Relaxed point defects in SrBe3O4 (P-62c)

Each is one defect in a periodic cell, named by the atoms that it adds and removes. Nearby atoms may have rearranged, and its site needn't be the most stable one. Unless it was free, the lattice is the bulk crystal's, which may come from another functional.

One O vacancy (Be42O55Sr14, charge +2), loosely relaxed in r2SCAN:
111
Lattice="-2.2936 3.9726 8.9175 6.8807 -3.9726 8.9175 2.2936 11.9177 0" pbc="T T T"
Be 2.3 11.898 0.082
O 2.287 6.652 2.227
Sr 2.294 9.255 2.241
Be 2.312 6.644 3.829
Be 4.598 10.568 3.86
Be 0.001 2.648 4.13
O 1.52 2.65 4.244
O 1.532 13.255 4.272
Be 2.306 3.993 4.391
O 3.824 3.969 4.424
O 3.826 6.618 4.445
Be 2.305 11.903 4.4
O 1.538 0.006 4.456
O 3.821 1.321 4.464
O 1.524 5.305 4.472
O 1.532 7.948 4.466
Be 4.59 7.946 4.479
Be 0.004 7.959 4.481
O 3.823 9.273 4.487
O 1.529 10.596 4.452
Be 2.299 1.319 5.069
Be 0.011 5.317 5.08
Be 4.59 5.297 5.083
Be 2.296 9.271 5.106
O 2.232 1.433 6.648
Sr 4.577 2.664 6.675
O -0.088 5.276 6.686
O 4.595 5.292 6.669
Sr 2.317 6.625 6.682
Sr 6.882 6.615 6.687
O 2.287 9.269 6.696
O 7 9.265 6.733
Sr 0.018 10.578 6.69
Sr 4.577 10.596 6.696
Sr -0.005 2.664 6.853
Be 2.294 1.343 8.26
Be 6.885 1.333 8.298
Be -0.002 5.281 8.294
Be 4.589 5.297 8.26
Be 2.291 9.269 8.285
Be 6.869 9.263 8.313
Be 0.014 13.236 8.273
O 3.828 1.325 8.878
O 1.529 2.65 8.946
O 6.119 2.647 8.899
Be 2.305 3.975 8.897
O 3.829 3.972 8.894
Be 6.883 3.98 8.879
O 1.522 5.3 8.881
O 6.118 5.301 8.896
O 3.817 6.617 8.887
O 8.409 6.617 8.905
O 1.527 7.939 8.932
Be 4.579 7.94 8.893
O 6.117 7.941 8.913
O -0.773 9.274 8.931
O 3.822 9.272 8.92
O 1.532 10.59 8.925
O 6.113 10.582 8.934
Be 2.298 11.915 8.915
O 3.831 11.925 8.865
O 1.53 13.248 8.948
Be 4.567 -0.004 8.969
O -0.755 3.974 8.97
O -0.782 6.615 9.032
Be 0.008 7.963 8.96
O 6.117 -2.644 9.136
O 6.122 -0.009 9.121
Be 6.877 -1.328 9.247
Be 4.58 2.657 9.523
Be 2.312 6.621 9.54
Be 6.875 6.601 9.545
Be 0.016 10.61 9.542
Be 4.559 10.61 9.542
Be 0.012 2.62 9.605
Sr 2.288 1.329 11.149
Sr 6.909 1.548 11.141
O 4.6 2.647 11.117
Sr 0.197 5.171 11.149
Sr 4.589 5.292 11.136
O 2.324 6.577 11.141
O 6.857 6.607 11.149
Sr 6.657 9.172 11.15
Sr 2.289 9.273 11.144
O 4.542 10.636 11.144
O 0.03 2.623 11.183
Be 4.578 2.655 12.693
Be 2.313 6.618 12.742
Be 4.558 10.608 12.749
Be 6.877 6.606 12.753
O 6.129 -0.009 13.239
Be 4.57 -0.008 13.316
O 3.829 1.324 13.344
O 3.831 3.966 13.348
O 1.531 2.643 13.441
O 6.117 2.647 13.358
Be 2.3 3.967 13.4
O 6.114 5.305 13.423
O 3.816 6.614 13.422
Be 4.58 7.938 13.402
O 6.119 7.943 13.39
O 3.825 9.268 13.359
O 6.115 10.582 13.351
O 3.832 11.92 13.427
Be 2.307 1.316 14.038
Be 4.577 5.288 14.027
Be 6.871 9.269 13.988
Sr 4.589 2.648 15.444
O 4.539 5.197 15.639
O 6.978 9.289 15.574
O 6.124 7.943 17.789

One O vacancy (Be42O55Sr14, charge +1, atomic moments summing to 0.3 μB), relaxed in r2SCAN:
111
Lattice="-2.2936 3.9726 8.9175 6.8807 -3.9726 8.9175 2.2936 11.9177 0" pbc="T T T"
Be 2.298 11.908 0.035
O 2.287 6.638 2.228
Sr 2.292 9.266 2.234
Be 2.302 6.636 3.826
Be 4.594 10.579 3.838
Be 0.003 2.65 3.997
O 1.524 2.647 4.389
Be 2.3 3.986 4.433
O 3.825 3.972 4.439
Be 2.303 11.911 4.432
O 1.532 13.252 4.391
O 1.538 0.002 4.454
O 3.82 1.325 4.463
O 1.527 5.306 4.468
O 3.823 6.619 4.45
O 1.533 7.95 4.463
Be 4.588 7.946 4.466
Be 0.003 7.954 4.471
O 3.823 9.273 4.473
O 1.529 10.595 4.453
Be 2.296 1.318 5.089
Be 0.007 5.307 5.089
Be 4.587 5.298 5.089
Be 2.296 9.272 5.101
O 2.268 1.365 6.675
Sr 4.589 2.656 6.683
O -0.041 5.285 6.686
O 4.585 5.291 6.678
Sr 2.306 6.63 6.685
Sr 6.881 6.619 6.687
O 2.287 9.271 6.692
O 6.933 9.273 6.704
Sr 0.009 10.589 6.688
Sr 4.58 10.591 6.692
Sr -0.006 2.647 6.77
Be 2.294 1.328 8.276
Be 6.884 1.328 8.285
Be -0.002 5.287 8.284
Be 4.586 5.296 8.27
Be 2.291 9.269 8.283
Be 6.874 9.269 8.292
Be 0.006 13.241 8.279
Be 4.576 -0.003 8.939
O 3.824 1.326 8.903
O 1.528 2.646 8.925
O 6.116 2.646 8.904
O -0.758 3.971 8.94
Be 2.298 3.973 8.905
O 3.826 3.971 8.906
Be 6.88 3.977 8.896
O 1.523 5.3 8.9
O 6.115 5.301 8.906
O 3.818 6.617 8.901
O 8.406 6.618 8.914
O 1.528 7.942 8.926
Be 4.582 7.942 8.903
O 6.118 7.945 8.912
Be 0.002 7.956 8.936
O -0.77 9.274 8.924
O 3.819 9.27 8.917
O 1.527 10.589 8.923
O 6.111 10.586 8.925
Be 2.294 11.914 8.918
O 3.827 11.918 8.897
O 1.528 13.244 8.932
O 6.115 -2.643 9.003
O 6.122 -0.005 8.991
O -0.776 6.616 8.96
Be 6.881 -1.324 9.381
Be 4.584 2.653 9.539
Be 2.302 6.62 9.546
Be 6.876 6.612 9.549
Be 0.005 10.603 9.548
Be 4.571 10.598 9.549
Be 0.006 2.633 9.575
Sr 2.291 1.321 11.148
Sr 6.895 1.449 11.141
O 4.593 2.651 11.133
Sr 0.103 5.225 11.149
Sr 4.593 5.298 11.141
O 2.307 6.597 11.143
O 6.866 6.616 11.148
Sr 6.759 9.217 11.147
Sr 2.297 9.274 11.146
O 4.564 10.609 11.147
O 0.019 2.632 11.161
Be 4.585 2.653 12.718
Be 2.303 6.619 12.741
Be 6.879 6.616 12.746
Be 4.572 10.599 12.745
Be 4.579 -0.004 13.347
O 6.127 -0.003 13.318
O 3.827 1.327 13.361
O 1.53 2.645 13.402
O 6.117 2.648 13.369
Be 2.297 3.97 13.388
O 3.829 3.97 13.362
O 6.116 5.305 13.398
O 3.819 6.618 13.397
Be 4.584 7.944 13.391
O 6.12 7.947 13.383
O 3.823 9.271 13.375
O 6.115 10.587 13.362
O 3.828 11.918 13.398
Be 2.3 1.32 14.02
Be 4.584 5.294 14.016
Be 6.876 9.272 14.005
Sr 4.586 2.645 15.523
O 4.57 5.249 15.616
O 6.924 9.283 15.594
O 6.12 7.945 17.811
